Relaxed surfaces of Na2BiSbO6 (R3)

Miller indices refer to the conventional cell with roughly a = 5.4 Å, c = 16.0 Å. A slab's termination, or an adsorbate's site, needn't be the most stable one. Unless it was free, the lattice is the bulk crystal's, which may come from another functional.

A (0001) slab (3 Bi, 6 Na, 18 O and 3 Sb atoms), relaxed in r2SCAN with the first 12 atoms held:
30
Lattice="5.4545 0 0 -2.7273 4.7238 0 0 0 29.8157" pbc="T T F"
Na 0 0 11.824
Na 0 3.149 12.701
O 1.585 0.133 13.784
O 4.547 1.306 13.784
O 2.05 3.285 13.784
Bi 2.727 1.575 14.786
Sb 0 0 15.042
O 3.783 0.243 16.084
O 1.046 1.327 16.084
O 3.353 3.154 16.084
Na 0 3.149 17.115
Na 2.727 1.575 17.992
Na 0 0 7.652
O 2.075 0.098 8.447
O 4.333 1.748 8.447
O 1.774 2.878 8.447
Bi 0 3.149 9.518
Sb 2.727 1.575 9.651
O 3.372 0.031 10.748
O 1.068 1.788 10.748
O 3.741 2.905 10.748
O -0.674 1.685 19.081
O 1.605 3.298 19.081
O -0.931 4.465 19.081
Bi 0 0 20.163
Sb 0 3.149 20.29
O 0.634 1.616 21.376
O -1.645 3.366 21.376
O 1.01 4.465 21.376
Na 2.727 1.575 22.152
